Relaxed structures: LaPtInGa2

Films of LaPtInGa2 with (100) faces were cut to different thicknesses. Each has the bulk's composition, and bare surfaces. Indices refer to the conventional cell of the ordered crystal (P4/nmm). The in-plane lattice was held at the bulk's, and all atoms relaxed.

LaPtInGa2 (P4/nmm), relaxed in PBEsol:
{"group": "P4/nmm", "origin": 2, "cell": {"a": 4.4, "c": 10.867}, "sites": [["Ga", "2b", 0.25, 0.75, 0.5], ["Ga", "2c", 0.25, 0.25, 0.1628], ["In", "2a", 0.25, 0.75, 0], ["La", "2c", 0.25, 0.25, 0.7275], ["Pt", "2c", 0.25, 0.25, 0.3848]]}

LaPtInGa2 (P4/nmm), relaxed in r2SCAN+D3(BJ):
{"group": "P4/nmm", "origin": 2, "cell": {"a": 4.412, "c": 10.886}, "sites": [["Ga", "2b", 0.25, 0.75, 0.5], ["Ga", "2c", 0.25, 0.25, 0.1623], ["In", "2a", 0.25, 0.75, 0], ["La", "2c", 0.25, 0.25, 0.7277], ["Pt", "2c", 0.25, 0.25, 0.3845]]}

The (100) surface of LaPtInGa2 (P4/nmm), 4.4 Å film, relaxed in r2SCAN:
10
Lattice="4.4378 0 0 0 10.9434 0 0 0 15.2" pbc="T T F"
Ga 2.219 5.015 6.013
In 2.219 0.017 6.332
La 0 7.869 6.589
Ga 0 1.845 6.727
Pt 0 4.436 7.122
Pt 2.219 6.507 8.078
Ga 2.219 9.098 8.473
La 2.219 3.074 8.611
In 0 10.926 8.868
Ga 0 5.929 9.187

The (100) surface of LaPtInGa2 (P4/nmm), 4.4 Å film, relaxed in PBEsol:
10
Lattice="4.4003 0 0 0 10.8667 0 0 0 15.2" pbc="T T F"
Ga 2.2 4.954 5.968
In 2.2 10.863 6.364
La 0 7.785 6.627
Ga 0 1.86 6.705
Pt 0 4.455 7.123
Pt 2.2 6.411 8.077
Ga 2.2 9.007 8.495
La 2.2 3.081 8.573
In 0 0.004 8.836
Ga 0 5.913 9.232

The (100) surface of LaPtInGa2 (P4/nmm), 4.4 Å film, relaxed in r2SCAN+D3(BJ):
10
Lattice="4.4118 0 0 0 10.8893 0 0 0 15.2" pbc="T T F"
Ga 2.206 4.973 6.008
In 2.206 0.016 6.325
La 0 7.848 6.57
Ga 0 1.831 6.718
Pt 0 4.414 7.129
Pt 2.206 6.475 8.071
Ga 2.206 9.058 8.482
La 2.206 3.042 8.63
In 0 10.874 8.875
Ga 0 5.916 9.192

The (100) surface of LaPtInGa2 (P4/nmm), 6.6 Å film, relaxed in r2SCAN:
15
Lattice="4.4378 0 0 0 10.9434 0 0 0 17.4" pbc="T T F"
In 2.219 10.805 6.088
Ga 0 1.657 6.377
Ga 2.219 5.414 6.589
Pt 0 4.142 6.701
La 0 8.055 6.703
In 0 0.097 8.7
La 2.219 2.89 8.7
Ga 0 5.6 8.7
Pt 2.219 6.932 8.7
Ga 2.219 9.422 8.7
Pt 0 4.142 10.699
La 0 8.055 10.697
Ga 2.219 5.414 10.811
Ga 0 1.657 11.023
In 2.219 10.805 11.312

The (100) surface of LaPtInGa2 (P4/nmm), 6.6 Å film, relaxed in PBEsol:
15
Lattice="4.4003 0 0 0 10.8667 0 0 0 17.4" pbc="T T F"
In 2.2 10.704 6.115
Ga 0 1.642 6.369
Ga 2.2 5.379 6.584
Pt 0 4.104 6.713
La 0 7.995 6.742
In 0 0.118 8.7
La 2.2 2.892 8.7
Ga 0 5.566 8.7
Pt 2.2 6.893 8.7
Ga 2.2 9.372 8.7
Pt 0 4.104 10.687
La 0 7.995 10.658
Ga 2.2 5.379 10.816
Ga 0 1.642 11.031
In 2.2 10.704 11.285

The (100) surface of LaPtInGa2 (P4/nmm), 6.6 Å film, relaxed in r2SCAN+D3(BJ):
15
Lattice="4.4118 0 0 0 10.8893 0 0 0 17.4" pbc="T T F"
In 2.206 10.75 6.095
Ga 0 1.644 6.376
Ga 2.206 5.396 6.577
Pt 0 4.122 6.692
La 0 8.013 6.693
In 0 0.101 8.7
La 2.206 2.875 8.7
Ga 0 5.568 8.7
Pt 2.206 6.896 8.7
Ga 2.206 9.376 8.7
Pt 0 4.122 10.708
La 0 8.013 10.707
Ga 2.206 5.396 10.823
Ga 0 1.644 11.024
In 2.206 10.75 11.305

The (100) surface of LaPtInGa2 (P4/nmm), 8.8 Å film, relaxed in r2SCAN:
20
Lattice="4.4378 0 0 0 10.9434 0 0 0 19.6" pbc="T T F"
In 2.219 10.849 6.058
Ga 0 1.701 6.311
Ga 2.219 5.375 6.482
Pt 0 4.168 6.725
La 0 7.95 6.736
In 0 0.065 8.579
La 2.219 2.901 8.597
Pt 2.219 6.848 8.626
Ga 2.219 9.326 8.64
Ga 0 5.498 8.869
Ga 2.219 5.446 10.731
Ga 0 1.617 10.96
Pt 0 4.095 10.974
La 0 8.043 11.003
In 2.219 10.878 11.021
La 2.219 2.993 12.864
Pt 2.219 6.775 12.875
Ga 0 5.568 13.118
Ga 2.219 9.242 13.289
In 0 0.095 13.542

The (100) surface of LaPtInGa2 (P4/nmm), 8.8 Å film, relaxed in PBEsol:
20
Lattice="4.4003 0 0 0 10.8667 0 0 0 19.6" pbc="T T F"
In 2.2 10.724 6.103
Ga 0 1.683 6.305
Ga 2.2 5.346 6.49
Pt 0 4.13 6.735
La 0 7.889 6.783
In 0 0.073 8.58
La 2.2 2.897 8.606
Pt 2.2 6.798 8.636
Ga 2.2 9.26 8.668
Ga 0 5.461 8.865
Ga 2.2 5.406 10.735
Ga 0 1.607 10.932
Pt 0 4.069 10.964
La 0 7.97 10.994
In 2.2 10.793 11.02
La 2.2 2.978 12.817
Pt 2.2 6.737 12.865
Ga 0 5.521 13.11
Ga 2.2 9.184 13.295
In 0 0.142 13.497

The (100) surface of LaPtInGa2 (P4/nmm), 8.8 Å film, relaxed in r2SCAN+D3(BJ):
20
Lattice="4.4118 0 0 0 10.8893 0 0 0 19.6" pbc="T T F"
In 2.206 10.786 6.068
Ga 0 1.685 6.315
Ga 2.206 5.361 6.473
Pt 0 4.148 6.717
La 0 7.918 6.724
In 0 0.068 8.584
La 2.206 2.885 8.603
Pt 2.206 6.812 8.633
Ga 2.206 9.28 8.647
Ga 0 5.47 8.862
Ga 2.206 5.419 10.738
Ga 0 1.609 10.953
Pt 0 4.077 10.967
La 0 8.005 10.997
In 2.206 10.821 11.016
La 2.206 2.972 12.876
Pt 2.206 6.741 12.883
Ga 0 5.528 13.127
Ga 2.206 9.205 13.285
In 0 0.103 13.532
